Relaxed structures from a DFT study of these cases:
- tricarbonyl(trimethylenemethane)ruthenium adsorbed on a full inhibitor layer of (dimethylamino)trimethylsilane (bound by SiMe3(NMe2) + H* → SiC3H9* + C2H7N; 3.4 per nm²) on amorphous InGaZnO4 with 6.9 OH per nm²
- the reaction O-H* + Ru(tmm)(CO)3 → O-Ru(CO)3(tmm·H)* (Ru(tmm)(CO)3 = tricarbonyl(trimethylenemethane)ruthenium) at a full inhibitor layer of (dimethylamino)trimethylsilane (bound by SiMe3(NMe2) + H* → SiC3H9* + C2H7N; 3.4 per nm²) on amorphous InGaZnO4 with 6.9 OH per nm²
- the reaction Ru(tmm)(CO)3 → Ru(tmm)(CO)2* + CO (Ru(tmm)(CO)3 = tricarbonyl(trimethylenemethane)ruthenium) at a full inhibitor layer of (dimethylamino)trimethylsilane (bound by SiMe3(NMe2) + H* → SiC3H9* + C2H7N; 3.4 per nm²) on amorphous InGaZnO4 with 6.9 OH per nm²
- tricarbonyl(trimethylenemethane)ruthenium adsorbed on a full inhibitor layer of (dimethylamino)trimethylsilane (bound by SiMe3(NMe2) + H* → SiC3H9* + C2H7N; 3.4 per nm²), less one molecule per cell, on amorphous InGaZnO4 with 6.9 OH per nm²
- the reaction O-H* + Ru(tmm)(CO)3 → O-Ru(CO)3(tmm·H)* (Ru(tmm)(CO)3 = tricarbonyl(trimethylenemethane)ruthenium) at a full inhibitor layer of (dimethylamino)trimethylsilane (bound by SiMe3(NMe2) + H* → SiC3H9* + C2H7N; 3.4 per nm²), less one molecule per cell, on amorphous InGaZnO4 with 6.9 OH per nm²
- the reaction Ru(tmm)(CO)3 → Ru(tmm)(CO)2* + CO (Ru(tmm)(CO)3 = tricarbonyl(trimethylenemethane)ruthenium) at a full inhibitor layer of (dimethylamino)trimethylsilane (bound by SiMe3(NMe2) + H* → SiC3H9* + C2H7N; 3.4 per nm²), less one molecule per cell, on amorphous InGaZnO4 with 6.9 OH per nm²

They can include metastable forms and reference structures, such as a clean host or a free molecule. Learned potentials proposed many of the starting structures, and made any amorphous part.

A slab (C9Ga12H38In12O55Si3Zn12), relaxed in r2SCAN+rVV10 with the first 49 atoms held:
141
Lattice="10.829 0 0 0.3179 10.7511 0 0 0 30" pbc="T T F"
H 6.159 1.301 6.038
H 9.985 6.903 6
O 6.706 1.677 6.732
H 1.831 8.44 6.737
O 10.09 6.826 6.95
O 8.868 9.608 7.05
H 6.772 5.285 7.134
O 2.513 8.651 7.381
H 3.297 10.146 7.561
Zn 3.717 7.121 7.902
Zn 6.086 3.032 8.03
O 6.423 4.947 7.963
O 2.601 5.678 8.016
In 7.698 0.346 8.124
Zn 0.766 6.134 8.088
Ga 9.493 8.29 8.071
O 3.888 10.652 8.162
O 5.386 7.717 8.442
O 4.489 2.702 9.114
O 0.259 7.92 9.051
O 1.716 3.176 9.243
Zn 1.709 9.127 9.236
Ga 4.83 9.322 9.173
O 7.258 2.042 9.269
In 2.622 1.39 9.402
H 9.552 5.044 9.396
O 10.501 5.272 9.447
O 6.345 10.305 9.376
O 8.415 7.617 9.45
In 3.377 4.463 9.578
In 6.727 6.307 9.645
O 9.246 10.389 9.787
O 0.994 0.127 9.881
O 3.435 8.629 10.243
In 5.629 1.426 10.6
O 8.09 4.944 10.619
O 4.987 5.459 10.582
Ga 10.218 0.599 10.681
O 9.913 2.411 10.734
Zn 8.079 2.971 10.749
In 10.23 7.105 10.838
In 7.68 9.351 10.783
In 0.573 3.853 10.89
O 3.678 0.929 11.12
O 2.184 5.177 11.183
Zn 4.381 7.154 11.381
O 6.287 7.765 11.385
O 6.467 2.804 11.964
Zn 2.419 8.977 11.968
O 0.559 8.508 11.884
O 6.593 0.079 11.967
O 1.54 2.358 12.113
O 10.396 5.538 12.212
Zn 5.674 4.573 12.286
Ga 8.677 4.977 12.44
O 9.96 0.349 12.523
O 8.759 8.316 12.469
Ga 2.895 1.188 12.863
O 3.308 7.319 12.908
Ga 7.098 7.542 13.073
Ga 10.273 9.344 13.086
O 8.903 3.297 13.205
O 7.179 5.716 13.217
In 2.314 5.429 13.279
O 3.043 10.108 13.323
In 10.755 2.185 13.445
In 6.569 1.268 13.592
O 4.258 4.58 13.645
O 4.468 1.629 13.864
O 6.005 8.463 14.198
Zn 4.092 8.616 14.17
O 1.631 1.346 14.452
O 0.952 4.064 14.519
Ga 4.73 3.214 14.75
O 10.789 9.618 14.832
O 1.373 6.57 14.85
O 7.454 0.029 15.039
O 6.608 2.952 15.025
Ga 8.414 3.377 15.016
Zn 1.881 10.307 15.185
H 1.885 7.277 15.3
O 9.744 2.126 15.459
O 9.124 4.978 15.52
Ga 6.944 9.234 15.601
Zn 9.233 0.319 15.745
O 8.279 7.977 15.732
O 2.89 8.71 15.741
Ga 0.228 5.354 15.754
H 5.101 5.727 15.845
In 1.495 2.582 16.091
O 3.626 3.101 16.256
Zn 10.253 8.46 16.281
H 3.418 8.852 16.538
Ga 8.527 6.375 16.596
C 4.785 6.102 16.826
H 4.883 7.191 16.789
H 3.8 3.788 16.909
H 3.715 5.894 16.941
O 10.35 6.698 16.939
O 5.688 9.432 16.903
O 1.446 0.693 17.013
O 0.929 4.273 17.22
H 5.575 10.353 17.157
O 9.965 10.074 17.381
H 0.665 0.433 17.519
H 6.191 3.143 17.633
O 7.422 5.901 17.89
Si 5.878 5.531 18.239
H 6.901 0.504 18.335
H 8.165 1.728 18.396
C 5.838 3.684 18.516
H 4.873 3.261 18.798
C 7.785 0.829 18.889
Si 0.857 4.492 18.881
H 2.396 6.437 18.858
H 7.753 8.374 18.887
Si 9.388 10.231 18.923
H 9.218 4.835 19.046
H 0.721 6.954 19.05
H 2.021 2.266 19.102
H 9.662 3.139 19.275
H 6.533 3.459 19.33
C 1.447 6.197 19.343
H 9.328 7.792 19.428
C 9.961 4.169 19.49
C 8.628 8.63 19.489
C 2.026 3.23 19.621
H 3.052 3.602 19.625
H 5.31 7.501 19.619
H 0.087 0.929 19.762
C 5.379 6.425 19.797
H 7.456 1.121 19.89
H 0.785 9.973 19.993
C 10.809 10.711 20.037
H 4.414 6.083 20.178
H 1.608 6.259 20.424
H 8.295 8.704 20.529
H 9.917 4.299 20.575
H 6.125 6.261 20.578
H 1.757 3.034 20.663
H 10.164 0.033 21.077

A slab (C9Ga12H38In12O55Si3Zn12), relaxed in r2SCAN+rVV10 with the first 49 atoms held:
141
Lattice="10.829 0 0 0.3179 10.7511 0 0 0 30" pbc="T T F"
H 6.159 1.301 6.038
H 9.985 6.903 6
O 6.706 1.677 6.732
H 1.831 8.44 6.737
O 10.09 6.826 6.95
O 8.868 9.608 7.05
H 6.772 5.285 7.134
O 2.513 8.651 7.381
H 3.297 10.146 7.561
Zn 3.717 7.121 7.902
Zn 6.086 3.032 8.03
O 6.423 4.947 7.963
O 2.601 5.678 8.016
In 7.698 0.346 8.124
Zn 0.766 6.134 8.088
Ga 9.493 8.29 8.071
O 3.888 10.652 8.162
O 5.386 7.717 8.442
O 4.489 2.702 9.114
O 0.259 7.92 9.051
O 1.716 3.176 9.243
Zn 1.709 9.127 9.236
Ga 4.83 9.322 9.173
O 7.258 2.042 9.269
In 2.622 1.39 9.402
H 9.552 5.044 9.396
O 10.501 5.272 9.447
O 6.345 10.305 9.376
O 8.415 7.617 9.45
In 3.377 4.463 9.578
In 6.727 6.307 9.645
O 9.246 10.389 9.787
O 0.994 0.127 9.881
O 3.435 8.629 10.243
In 5.629 1.426 10.6
O 8.09 4.944 10.619
O 4.987 5.459 10.582
Ga 10.218 0.599 10.681
O 9.913 2.411 10.734
Zn 8.079 2.971 10.749
In 10.23 7.105 10.838
In 7.68 9.351 10.783
In 0.573 3.853 10.89
O 3.678 0.929 11.12
O 2.184 5.177 11.183
Zn 4.381 7.154 11.381
O 6.287 7.765 11.385
O 6.467 2.804 11.964
Zn 2.419 8.977 11.968
O 0.559 8.509 11.882
O 6.592 0.08 11.968
O 1.541 2.357 12.109
O 10.395 5.537 12.211
Zn 5.673 4.572 12.285
Ga 8.676 4.976 12.442
O 9.96 0.348 12.522
O 8.758 8.313 12.471
Ga 2.898 1.188 12.864
O 3.309 7.319 12.908
Ga 7.095 7.538 13.069
Ga 10.271 9.343 13.084
O 8.897 3.294 13.205
O 7.176 5.713 13.214
In 2.32 5.425 13.28
O 3.053 10.105 13.322
In 10.754 2.186 13.439
In 6.571 1.273 13.592
O 4.261 4.58 13.646
O 4.468 1.631 13.873
O 6.016 8.459 14.203
Zn 4.101 8.612 14.171
O 1.626 1.338 14.445
O 0.96 4.059 14.515
Ga 4.731 3.22 14.757
O 10.789 9.604 14.829
O 1.388 6.556 14.865
O 7.471 0.025 15.025
O 6.609 2.949 15.039
Ga 8.415 3.384 15.02
Zn 1.888 10.295 15.176
H 1.891 7.271 15.31
O 9.749 2.131 15.455
O 9.127 5 15.486
Ga 6.949 9.242 15.604
Zn 9.247 0.32 15.735
Ga 0.222 5.344 15.747
O 2.896 8.699 15.741
O 8.265 7.978 15.807
H 5.288 5.712 15.853
In 1.481 2.567 16.089
O 3.613 3.121 16.259
Zn 10.251 8.454 16.289
H 3.424 8.858 16.535
Ga 8.543 6.357 16.627
H 5.02 7.234 16.686
H 3.824 5.967 16.819
C 4.902 6.151 16.781
H 3.795 3.802 16.918
O 5.665 9.512 16.868
O 1.462 0.673 17
O 10.369 6.694 16.952
H 5.592 10.441 17.109
O 0.822 4.216 17.219
O 9.985 10.081 17.369
H 0.674 0.411 17.493
H 5.817 3.152 17.94
O 7.478 5.744 17.896
Si 5.902 5.625 18.281
H 7.734 1.47 18.529
H 1.618 6.843 18.552
H 9.416 1.975 18.661
H 7.278 9.258 18.746
C 5.592 3.841 18.759
Si 0.886 4.521 18.866
H 3.014 5.815 18.894
Si 9.532 10.28 18.945
C 8.662 1.307 19.088
H 2.506 2.603 19.088
H 4.569 3.654 19.099
H 9.254 4.218 19.184
C 1.973 6.002 19.153
H 8.464 8.064 19.267
H 5.461 7.771 19.438
C 8.155 9.107 19.381
H 9.749 5.869 19.509
H 0.897 2.163 19.641
C 1.627 2.977 19.621
H 6.255 3.583 19.591
C 10.045 4.827 19.622
C 5.545 6.727 19.745
H 1.06 10.526 19.752
H 0.476 8.872 19.915
C 11.018 9.922 20.019
H 8.484 1.623 20.119
H 1.947 6.304 20.204
H 4.63 6.453 20.272
H 7.839 9.237 20.42
H 6.373 6.656 20.455
H 1.928 3.166 20.655
H 10.088 4.599 20.692
H 10.801 10.1 21.075

A slab (C16Ga12H44In12O58RuSi3Zn12), relaxed in r2SCAN+rVV10 with the first 49 atoms held:
158
Lattice="10.829 0 0 0.3179 10.7511 0 0 0 32.5" pbc="T T F"
H 6.159 1.301 6.038
H 9.985 6.903 6
O 6.706 1.677 6.732
H 1.831 8.44 6.737
O 10.09 6.826 6.95
O 8.868 9.608 7.05
H 6.772 5.285 7.134
O 2.513 8.651 7.381
H 3.297 10.146 7.561
Zn 3.717 7.121 7.902
Zn 6.086 3.032 8.03
O 6.423 4.947 7.963
O 2.601 5.678 8.016
In 7.698 0.346 8.124
Zn 0.766 6.134 8.088
Ga 9.493 8.29 8.071
O 3.888 10.652 8.162
O 5.386 7.717 8.442
O 4.489 2.702 9.114
O 0.259 7.92 9.051
O 1.716 3.176 9.243
Zn 1.709 9.127 9.236
Ga 4.83 9.322 9.173
O 7.258 2.042 9.269
In 2.622 1.39 9.402
H 9.552 5.044 9.396
O 10.501 5.272 9.447
O 6.345 10.305 9.376
O 8.415 7.617 9.45
In 3.377 4.463 9.578
In 6.727 6.307 9.645
O 9.246 10.389 9.787
O 0.994 0.127 9.881
O 3.435 8.629 10.243
In 5.629 1.426 10.6
O 8.09 4.944 10.619
O 4.987 5.459 10.582
Ga 10.218 0.599 10.681
O 9.913 2.411 10.734
Zn 8.079 2.971 10.749
In 10.23 7.105 10.838
In 7.68 9.351 10.783
In 0.573 3.853 10.89
O 3.678 0.929 11.12
O 2.184 5.177 11.183
Zn 4.381 7.154 11.381
O 6.287 7.765 11.385
O 6.467 2.804 11.964
Zn 2.419 8.977 11.968
O 0.544 8.532 11.882
O 6.571 0.086 11.96
O 10.42 5.529 12.205
Zn 5.689 4.589 12.27
O 1.533 2.377 12.362
Ga 8.697 4.964 12.436
O 8.757 8.315 12.417
O 10.021 0.391 12.539
Ga 2.933 1.226 12.803
O 3.249 7.352 12.883
Ga 10.216 9.384 13.048
Ga 7.123 7.531 13.097
O 8.944 3.309 13.219
O 7.189 5.7 13.203
In 2.248 5.438 13.285
O 2.894 10.215 13.334
In 6.489 1.291 13.581
O 4.211 4.633 13.551
In 10.783 2.195 13.748
O 4.381 1.679 13.893
O 5.888 8.49 14.029
Zn 4.012 8.59 14.206
Ga 4.674 3.324 14.719
O 0.977 4.027 14.677
O 1.171 6.577 14.747
O 10.639 9.666 14.822
O 7.332 0.025 14.982
O 6.516 2.991 14.95
Ga 8.296 3.397 14.98
Zn 1.726 10.206 14.961
O 1.347 1.306 15.112
H 1.687 7.283 15.198
O 8.135 7.924 15.341
O 9.493 2.128 15.544
O 9.012 4.979 15.524
Ga 6.814 9.225 15.452
O 2.65 8.635 15.633
Ga 10.946 5.338 15.765
Zn 9.017 0.361 15.866
H 4.884 6.083 15.955
Zn 10.073 8.481 16.174
O 3.761 3.55 16.266
Ga 8.396 6.448 16.44
In 1.762 2.767 16.469
H 3.113 8.716 16.473
O 5.351 9.541 16.505
H 5.2 10.492 16.55
O 10.209 6.763 16.86
H 3.888 2.853 17.015
C 4.563 6.409 16.952
H 4.573 7.499 16.954
H 3.548 6.044 17.103
H 2.176 10.724 17.337
H 6.433 3.642 17.37
O 0.655 4.367 17.351
O 9.426 9.91 17.376
O 6.282 1.137 17.819
O 7.232 6.548 17.757
O 3.029 1.872 17.891
H 1.039 9.553 18.06
Si 5.82 5.883 18.223
C 1.578 10.491 18.217
C 6.036 4.049 18.304
H 3.949 9.213 18.263
H 0.526 0.532 18.361
H 5.072 3.572 18.47
H 1.508 7.124 18.461
C 5.42 1.119 18.565
H 6.581 9.405 18.577
H 8.773 1.743 18.659
Si 0.484 4.909 18.934
H 8.9 4.472 19.027
Si 9.018 10.002 18.978
H 6.706 3.765 19.12
H 2.682 5.989 19.135
H 9.145 6.21 19.163
C 1.65 6.336 19.204
C 3.671 9.605 19.233
C 7.363 9.234 19.316
C 9.555 5.245 19.44
H 7.511 8.156 19.375
C 2.471 10.313 19.396
C 8.783 1.053 19.508
H 1.754 2.883 19.554
H 10.376 8.025 19.553
Ru 3.851 1.04 19.657
C 5.438 6.481 19.948
C 0.966 3.479 20.013
H 5.392 7.565 20.004
C 10.156 8.972 20.047
H 9.698 1.235 20.074
H 4.11 9.088 20.075
H 7.948 1.324 20.16
H 0.093 2.84 20.156
H 1.515 6.776 20.196
H 4.502 6.074 20.332
H 11.098 9.439 20.324
H 7.013 9.566 20.297
C 3.969 2.748 20.511
H 9.505 5.15 20.53
C 1.927 0.262 20.602
H 6.238 6.153 20.619
H 1.071 0.917 20.666
H 1.298 3.809 21
H 9.622 8.731 20.972
O 4.09 3.693 21.141
C 4.705 0.341 21.164
H 2.57 10.584 21.543
O 5.532 10.693 22.111

A slab (C9Ga12H38In12O55Si3Zn12), relaxed in r2SCAN+rVV10 with the first 49 atoms held:
141
Lattice="10.829 0 0 0.3179 10.7511 0 0 0 30" pbc="T T F"
H 6.159 1.301 6.038
H 9.985 6.903 6
O 6.706 1.677 6.732
H 1.831 8.44 6.737
O 10.09 6.826 6.95
O 8.868 9.608 7.05
H 6.772 5.285 7.134
O 2.513 8.651 7.381
H 3.297 10.146 7.561
Zn 3.717 7.121 7.902
Zn 6.086 3.032 8.03
O 6.423 4.947 7.963
O 2.601 5.678 8.016
In 7.698 0.346 8.124
Zn 0.766 6.134 8.088
Ga 9.493 8.29 8.071
O 3.888 10.652 8.162
O 5.386 7.717 8.442
O 4.489 2.702 9.114
O 0.259 7.92 9.051
O 1.716 3.176 9.243
Zn 1.709 9.127 9.236
Ga 4.83 9.322 9.173
O 7.258 2.042 9.269
In 2.622 1.39 9.402
H 9.552 5.044 9.396
O 10.501 5.272 9.447
O 6.345 10.305 9.376
O 8.415 7.617 9.45
In 3.377 4.463 9.578
In 6.727 6.307 9.645
O 9.246 10.389 9.787
O 0.994 0.127 9.881
O 3.435 8.629 10.243
In 5.629 1.426 10.6
O 8.09 4.944 10.619
O 4.987 5.459 10.582
Ga 10.218 0.599 10.681
O 9.913 2.411 10.734
Zn 8.079 2.971 10.749
In 10.23 7.105 10.838
In 7.68 9.351 10.783
In 0.573 3.853 10.89
O 3.678 0.929 11.12
O 2.184 5.177 11.183
Zn 4.381 7.154 11.381
O 6.287 7.765 11.385
O 6.467 2.804 11.964
Zn 2.419 8.977 11.968
O 0.562 8.505 11.884
O 6.592 0.08 11.961
O 1.538 2.361 12.114
O 10.396 5.541 12.214
Zn 5.675 4.573 12.288
Ga 8.674 4.982 12.438
O 9.962 0.349 12.522
O 8.763 8.32 12.453
Ga 2.893 1.189 12.858
O 3.308 7.317 12.911
Ga 7.106 7.554 13.084
Ga 10.272 9.343 13.081
O 8.91 3.305 13.205
O 7.18 5.724 13.222
In 2.315 5.429 13.28
O 3.035 10.111 13.32
In 10.755 2.18 13.446
In 6.557 1.249 13.595
O 4.258 4.577 13.649
O 4.463 1.621 13.86
O 6.001 8.502 14.186
Zn 4.092 8.624 14.161
O 1.638 1.352 14.452
O 0.947 4.068 14.524
Ga 4.727 3.203 14.748
O 10.806 9.622 14.824
O 1.384 6.571 14.87
O 7.458 0.006 15.023
O 6.604 2.937 15.018
Ga 8.408 3.351 15.009
Zn 1.885 10.313 15.183
H 1.904 7.267 15.322
O 9.741 2.107 15.452
O 9.119 4.928 15.576
O 8.334 7.926 15.557
Ga 6.99 9.195 15.597
Zn 9.227 0.306 15.746
Ga 0.232 5.347 15.767
O 2.931 8.748 15.759
H 4.968 5.696 15.862
In 1.506 2.582 16.091
Zn 10.273 8.438 16.239
O 3.631 3.098 16.259
Ga 8.519 6.383 16.545
H 3.454 8.928 16.552
C 4.67 6.071 16.848
H 4.714 7.162 16.775
H 3.782 3.819 16.881
O 10.337 6.692 16.937
O 1.41 0.696 17.009
H 3.616 5.817 17.009
O 5.859 9.311 17.01
O 0.961 4.282 17.221
O 9.895 10.017 17.367
H 0.638 0.456 17.537
H 6.325 3.24 17.55
O 7.326 6.176 17.84
H 6.203 8.838 17.774
Si 5.854 5.589 18.217
H 6.795 0.352 18.297
H 8 1.634 18.365
C 5.99 3.747 18.46
H 5.068 3.254 18.776
C 7.658 0.72 18.86
Si 0.862 4.487 18.881
Si 9.36 10.228 18.917
H 9.563 3.237 19.048
H 2.452 6.389 18.975
H 0.779 6.949 18.974
H 1.945 2.228 19.144
H 9.266 4.978 19.072
H 7.995 8.129 19.076
H 6.736 3.557 19.235
C 9.937 4.192 19.427
C 1.452 6.186 19.363
H 3.06 3.543 19.513
C 2.023 3.215 19.611
C 8.801 8.604 19.64
H 10.749 1.145 19.654
H 5.117 7.463 19.689
H 9.621 7.882 19.68
C 5.329 6.397 19.817
H 7.314 1.006 19.857
H 0.821 10.247 19.895
C 10.449 0.138 19.957
H 4.432 5.933 20.234
H 9.865 4.163 20.518
H 1.499 6.278 20.453
H 6.127 6.304 20.558
H 1.83 3.083 20.679
H 8.443 8.751 20.664
H 10.156 0.195 21.009

A slab (C16Ga12H44In12O58RuSi3Zn12), relaxed in r2SCAN+rVV10 with the first 49 atoms held:
158
Lattice="10.829 0 0 0.3179 10.7511 0 0 0 32.5" pbc="T T F"
H 6.159 1.301 6.038
H 9.985 6.903 6
O 6.706 1.677 6.732
H 1.831 8.44 6.737
O 10.09 6.826 6.95
O 8.868 9.608 7.05
H 6.772 5.285 7.134
O 2.513 8.651 7.381
H 3.297 10.146 7.561
Zn 3.717 7.121 7.902
Zn 6.086 3.032 8.03
O 6.423 4.947 7.963
O 2.601 5.678 8.016
In 7.698 0.346 8.124
Zn 0.766 6.134 8.088
Ga 9.493 8.29 8.071
O 3.888 10.652 8.162
O 5.386 7.717 8.442
O 4.489 2.702 9.114
O 0.259 7.92 9.051
O 1.716 3.176 9.243
Zn 1.709 9.127 9.236
Ga 4.83 9.322 9.173
O 7.258 2.042 9.269
In 2.622 1.39 9.402
H 9.552 5.044 9.396
O 10.501 5.272 9.447
O 6.345 10.305 9.376
O 8.415 7.617 9.45
In 3.377 4.463 9.578
In 6.727 6.307 9.645
O 9.246 10.389 9.787
O 0.994 0.127 9.881
O 3.435 8.629 10.243
In 5.629 1.426 10.6
O 8.09 4.944 10.619
O 4.987 5.459 10.582
Ga 10.218 0.599 10.681
O 9.913 2.411 10.734
Zn 8.079 2.971 10.749
In 10.23 7.105 10.838
In 7.68 9.351 10.783
In 0.573 3.853 10.89
O 3.678 0.929 11.12
O 2.184 5.177 11.183
Zn 4.381 7.154 11.381
O 6.287 7.765 11.385
O 6.467 2.804 11.964
Zn 2.419 8.977 11.968
O 0.565 8.507 11.888
O 6.622 0.114 11.952
O 10.412 5.532 12.216
O 1.53 2.391 12.322
Zn 5.697 4.597 12.269
Ga 8.678 4.983 12.435
O 8.782 8.328 12.383
O 10.03 0.369 12.545
Ga 2.904 1.226 12.794
O 3.248 7.346 12.88
Ga 10.249 9.352 13.059
O 8.919 3.308 13.193
O 7.164 5.723 13.19
Ga 7.143 7.581 13.161
In 2.242 5.445 13.27
O 2.875 10.218 13.327
In 6.463 1.258 13.593
O 4.219 4.671 13.585
In 10.76 2.191 13.674
O 4.365 1.699 13.851
O 5.863 8.719 13.924
Zn 4.009 8.615 14.146
O 0.918 4.057 14.627
Ga 4.66 3.31 14.688
O 1.238 6.619 14.764
O 10.694 9.64 14.839
O 6.5 2.978 14.943
O 1.403 1.344 14.998
Ga 8.294 3.375 14.958
Zn 1.797 10.235 15.02
O 7.276 0.048 15.092
O 8.035 7.833 15.05
H 1.793 7.274 15.234
Ga 6.8 9.199 15.448
O 9.524 2.123 15.508
O 9.011 4.947 15.51
Ga 10.939 5.396 15.716
O 2.802 8.699 15.704
Zn 9.063 0.329 15.773
O 3.641 3.395 16.235
Ga 8.343 6.482 16.261
In 1.58 2.782 16.427
H 4.543 6.079 16.442
Zn 10.322 8.556 16.357
O 3.99 0.406 16.483
H 3.382 8.831 16.468
O 10.109 6.796 16.752
H 3.918 4.079 16.858
O 5.734 8.85 16.859
H 6.625 3.553 17.149
O 0.877 4.601 17.284
H 6.136 8.078 17.292
C 4.333 1.038 17.359
O 9.721 10.057 17.397
C 4.452 6.086 17.535
O 7.196 6.563 17.629
H 6.973 1.109 17.739
H 1.774 7.37 17.669
H 3.584 5.495 17.833
H 4.202 7.112 17.817
O 1.668 1.658 18.204
C 6.493 3.838 18.196
H 6.603 10.291 18.155
H 0.758 1.424 18.423
Si 6.069 5.634 18.385
H 3.372 9.502 18.443
C 6.958 0.323 18.499
H 5.719 3.186 18.6
C 1.319 7.144 18.637
H 7.418 3.609 18.734
H 9.562 1.984 18.806
Si 0.898 5.333 18.805
H 0.428 7.758 18.757
Si 8.986 10.463 18.841
H 9.263 5.462 19.031
H 6.536 0.772 19.402
H 2.037 7.43 19.405
H 8.44 8.136 19.419
H 1.131 9.685 19.419
C 3.801 9.733 19.411
H 2.551 3.591 19.486
H 4.873 9.621 19.502
C 9.531 1.195 19.568
C 10.086 5.085 19.641
C 2.265 4.586 19.826
H 3.15 5.22 19.846
H 9.908 4.033 19.871
C 8.925 8.965 19.944
H 10.536 1.02 19.951
C 6.01 6.129 20.175
Ru 2.626 0.914 20.265
H 5.671 7.162 20.293
H 9.903 8.623 20.286
H 8.938 1.592 20.398
C 1.585 9.914 20.375
C 4.171 1.956 20.515
H 10.073 5.631 20.589
H 7.004 6.045 20.622
C 2.971 9.625 20.559
H 5.339 5.483 20.745
H 8.324 9.185 20.831
O 5.122 2.504 20.874
H 1.929 4.483 20.86
H 0.927 9.901 21.235
C 1.598 1.94 21.44
C 3.522 10.221 21.751
H 4.591 10.153 21.915
O 0.973 2.447 22.266
H 2.916 10.238 22.649

A slab (C15Ga12H44In12O57RuSi3Zn12), relaxed in r2SCAN+rVV10 with the first 49 atoms held:
156
Lattice="10.829 0 0 0.3179 10.7511 0 0 0 32.5" pbc="T T F"
H 6.159 1.301 6.038
H 9.985 6.903 6
O 6.706 1.677 6.732
H 1.831 8.44 6.737
O 10.09 6.826 6.95
O 8.868 9.608 7.05
H 6.772 5.285 7.134
O 2.513 8.651 7.381
H 3.297 10.146 7.561
Zn 3.717 7.121 7.902
Zn 6.086 3.032 8.03
O 6.423 4.947 7.963
O 2.601 5.678 8.016
In 7.698 0.346 8.124
Zn 0.766 6.134 8.088
Ga 9.493 8.29 8.071
O 3.888 10.652 8.162
O 5.386 7.717 8.442
O 4.489 2.702 9.114
O 0.259 7.92 9.051
O 1.716 3.176 9.243
Zn 1.709 9.127 9.236
Ga 4.83 9.322 9.173
O 7.258 2.042 9.269
In 2.622 1.39 9.402
H 9.552 5.044 9.396
O 10.501 5.272 9.447
O 6.345 10.305 9.376
O 8.415 7.617 9.45
In 3.377 4.463 9.578
In 6.727 6.307 9.645
O 9.246 10.389 9.787
O 0.994 0.127 9.881
O 3.435 8.629 10.243
In 5.629 1.426 10.6
O 8.09 4.944 10.619
O 4.987 5.459 10.582
Ga 10.218 0.599 10.681
O 9.913 2.411 10.734
Zn 8.079 2.971 10.749
In 10.23 7.105 10.838
In 7.68 9.351 10.783
In 0.573 3.853 10.89
O 3.678 0.929 11.12
O 2.184 5.177 11.183
Zn 4.381 7.154 11.381
O 6.287 7.765 11.385
O 6.467 2.804 11.964
Zn 2.419 8.977 11.968
O 6.637 0.123 11.939
O 0.567 8.504 11.892
O 10.405 5.529 12.216
O 1.54 2.398 12.322
Zn 5.668 4.589 12.298
Ga 8.667 4.986 12.433
O 8.786 8.322 12.376
O 10.034 0.368 12.548
Ga 2.916 1.229 12.799
O 3.257 7.336 12.886
Ga 10.248 9.348 13.065
O 8.915 3.314 13.202
O 7.147 5.717 13.186
Ga 7.137 7.579 13.158
In 2.246 5.445 13.276
O 2.865 10.223 13.317
In 6.493 1.28 13.573
O 4.195 4.613 13.646
In 10.765 2.204 13.665
O 4.389 1.655 13.867
O 5.849 8.734 13.884
Zn 4.001 8.623 14.149
O 0.943 4.087 14.626
Ga 4.663 3.258 14.75
O 1.231 6.654 14.747
O 10.696 9.643 14.848
O 7.327 0.05 15.026
O 1.407 1.365 14.987
O 6.516 2.973 14.968
Ga 8.304 3.401 14.973
O 7.998 7.85 15.02
Zn 1.786 10.257 15.006
H 1.79 7.291 15.232
Ga 6.791 9.236 15.394
O 9.552 2.162 15.516
O 9.006 4.989 15.509
Zn 9.095 0.355 15.722
Ga 10.933 5.439 15.704
O 2.822 8.769 15.719
H 4.753 6.163 16.137
Ga 8.337 6.536 16.26
In 1.58 2.819 16.412
O 3.722 3.18 16.355
Zn 10.346 8.618 16.433
H 3.449 8.933 16.442
O 10.105 6.846 16.74
O 5.601 9.105 16.748
H 4.178 2.671 17.038
H 6.594 3.677 17.183
C 4.465 6.14 17.196
O 0.866 4.637 17.257
H 3.683 5.391 17.306
H 5.913 8.391 17.322
H 4.036 7.112 17.442
O 9.73 10.149 17.394
H 7.08 1.394 17.516
O 7.185 6.726 17.609
H 1.749 7.452 17.643
H 6.538 10.648 17.876
O 1.703 1.678 18.165
C 6.452 4.025 18.21
C 6.942 0.611 18.268
H 0.835 1.284 18.313
Si 5.975 5.818 18.26
H 3.438 9.753 18.273
C 1.336 7.192 18.621
H 5.682 3.401 18.665
H 9.617 2.1 18.792
H 7.375 3.837 18.767
Si 0.937 5.375 18.774
H 0.448 7.797 18.807
Si 8.898 10.635 18.761
H 6.506 1.092 19.148
H 9.316 5.52 19.092
H 8.198 8.344 19.347
H 1.175 9.793 19.279
H 4.93 9.815 19.348
C 3.856 9.91 19.26
H 3.297 5.092 19.396
H 2.087 7.464 19.363
C 9.491 1.309 19.541
H 2.433 3.555 19.524
C 2.358 4.628 19.693
C 10.157 5.125 19.668
H 9.972 4.072 19.89
C 8.697 9.162 19.878
H 10.464 1.069 19.967
C 5.748 6.398 20.015
H 5.315 7.401 20.06
Ru 2.656 1.006 20.205
H 9.655 8.788 20.246
C 1.637 9.984 20.241
H 8.882 1.735 20.344
C 3.029 9.71 20.398
C 4.194 2.044 20.49
H 6.719 6.426 20.517
H 5.104 5.726 20.585
H 10.182 5.658 20.622
H 8.086 9.415 20.748
H 2.241 4.784 20.769
O 5.144 2.58 20.875
H 0.988 9.908 21.105
C 1.627 2.029 21.395
C 3.575 10.249 21.622
H 4.645 10.187 21.781
O 1.01 2.566 22.205
H 2.971 10.208 22.52
